Relaxed point defects in GeBr2Sb2 (P-3m1)

Each is one defect in a periodic cell, named by the atoms that it adds and removes. Nearby atoms may have rearranged, and its site needn't be the most stable one. Unless it was free, the lattice is the bulk crystal's, which may come from another functional.

One interstitial H atom (Br20Ge10HSb20, charge +1), loosely relaxed in r2SCAN+rVV10:
51
Lattice="-10.1252 3.5075 0 0 -7.015 11.3486 0 7.015 11.3486" pbc="T T T"
Br -8.085 2.287 1.516
Sb -10.122 1.102 4.763
Sb -6.047 1.123 4.753
Sb -2.043 1.113 4.765
Sb -8.1 4.598 4.753
Sb -2.048 -1.25 6.391
Sb -6.062 -1.204 6.409
Sb -8.081 2.255 6.408
Sb -4.05 2.282 6.436
Sb -6.099 5.788 6.405
Sb -10.121 5.484 6.556
Br -8.104 -2.356 9.726
Br -4.078 -2.294 9.722
Br -2.051 1.108 9.731
Br -10.124 1.193 9.714
Br -8.043 4.592 9.73
Br -4.122 4.66 9.744
Br -10.118 8.27 9.667
Br -6.025 1.199 9.756
Ge -6.065 -3.46 11.294
Ge -2.003 -3.469 11.318
Ge -8.12 0.027 11.341
Ge -4.04 0.027 11.306
Ge -10.118 3.491 11.306
Ge -6.08 3.533 11.317
Ge -2.04 3.517 11.326
Ge -8.068 7.049 11.292
Ge -4.042 7.054 11.304
Br -4.025 -4.661 12.885
Br -0.006 -4.603 12.896
Br -6.121 -1.184 12.901
Br -1.992 -1.206 12.905
Br -8.148 2.294 12.928
Br -3.946 2.359 12.915
Br -2.017 5.8 12.882
Br -10.112 5.885 12.857
Br -6.127 5.905 12.884
H -0.048 -2.388 15.201
Sb -4.063 -2.403 16.115
Sb -6.065 1.101 16.084
Sb -1.981 1.119 16.121
Sb -4.072 4.638 16.073
Sb -8.114 4.66 16.121
Sb -0.009 -2.393 16.926
Sb -4.038 2.303 17.72
Sb -10.12 5.808 17.804
Sb -2.293 -1.081 17.924
Sb -7.839 2.432 17.887
Br -2.019 1.139 21.071
Br -6.013 1.166 21.057
Ge -10.124 3.483 22.61

One interstitial H atom (Br20Ge10HSb20, charge -1), relaxed in r2SCAN+rVV10:
51
Lattice="-10.1252 3.5075 0 0 -7.015 11.3486 0 7.015 11.3486" pbc="T T T"
Br -4.089 2.231 1.503
Br -8.096 2.315 1.513
Sb -0.004 -2.334 4.84
Sb -2.075 1.14 4.842
Sb -8.107 4.611 4.756
Sb -6.078 1.17 4.862
Sb -6.087 5.857 6.345
Sb -10.107 5.851 6.373
Sb -6.082 -1.163 6.517
Sb -2.026 -1.184 6.499
Sb -8.111 2.34 6.492
Sb -4.061 2.325 6.52
Br -4.048 4.648 9.628
Br -4.086 -2.339 9.668
Br -2.022 1.152 9.66
Br -8.054 4.68 9.652
Br -10.115 8.162 9.661
Br -8.131 -2.378 9.808
Br -0.005 -2.353 9.835
Br -6.063 1.166 9.812
Ge -6.104 -3.531 11.232
Ge -1.98 -3.478 11.235
Ge -0.032 -0.05 11.243
Ge -4.083 0.039 11.217
Ge -6.042 3.476 11.193
Ge -2.018 3.526 11.261
Ge -8.088 6.995 11.261
Ge -4.054 7.021 11.288
Ge -8.086 0.013 12.639
Br -6.032 5.925 12.842
Br -1.933 -1.152 12.869
Br -4.034 2.336 12.851
Br -0.033 2.416 12.855
Br -2.132 5.783 12.856
Br -0.301 -4.86 13.002
Br -5.75 -1.364 13.017
Br -8.076 2.723 13.006
H -8.09 0.014 14.26
Sb -0.043 -2.319 16.103
Sb -6.012 1.197 16.07
Sb -3.991 -2.381 16.187
Sb -2.009 1.178 16.188
Sb -8.097 4.748 16.173
Sb -4.063 4.685 16.205
Sb -8.082 2.322 17.691
Sb -2 -1.163 17.831
Sb -4.055 2.322 17.816
Sb -10.123 5.859 17.845
Br -6.116 1.16 21.001
Br -1.956 1.208 21.018
Ge -10.067 3.518 22.56

One interstitial H atom (Br20Ge10HSb20, atomic moments summing to 0.5 μB), loosely relaxed in r2SCAN+rVV10:
51
Lattice="-10.1252 3.5075 0 0 -7.015 11.3486 0 7.015 11.3486" pbc="T T T"
Br -4.089 2.22 1.522
Br -8.098 2.311 1.523
Sb -0.024 -2.346 4.817
Sb -2.084 1.109 4.841
Sb -8.106 4.603 4.791
Sb -6.084 1.137 4.86
Sb -6.074 5.861 6.331
Sb -0.001 2.34 6.351
Sb -6.075 -1.175 6.548
Sb -2.028 -1.206 6.509
Sb -8.125 2.303 6.479
Sb -4.066 2.306 6.507
Br -8.062 4.673 9.621
Br -4.065 4.652 9.593
Br -0.009 4.668 9.623
Br -4.07 -2.347 9.688
Br -2.03 1.134 9.654
Br -8.131 -2.375 9.82
Br -6.053 1.157 9.818
Br -10.122 1.147 9.855
Ge -6.109 -3.539 11.248
Ge -0.03 -0.06 11.248
Ge -4.079 0.036 11.234
Ge -6.043 3.477 11.174
Ge -2.025 3.528 11.247
Ge -8.099 6.998 11.233
Ge -1.977 -3.48 11.257
Ge -4.061 7.024 11.279
Ge -8.084 0.011 12.688
Br -0.038 2.432 12.835
Br -2.154 5.779 12.843
Br -6.054 5.936 12.816
Br -1.914 -1.161 12.905
Br -4.039 2.341 12.857
Br -0.296 -4.877 13.044
Br -8.073 2.728 13.025
Br -5.741 -1.369 13.061
H -8.098 0.024 14.322
Sb -0.007 -2.317 16.11
Sb -6.008 1.206 16.094
Sb -3.998 -2.396 16.193
Sb -1.981 1.209 16.162
Sb -4.073 4.712 16.185
Sb -8.084 4.784 16.159
Sb -8.071 2.365 17.677
Sb -1.996 -1.14 17.777
Sb -4.023 2.351 17.792
Sb -10.11 5.867 17.854
Br -6.123 1.182 20.972
Br -1.951 1.211 21.01
Ge -10.068 3.519 22.553
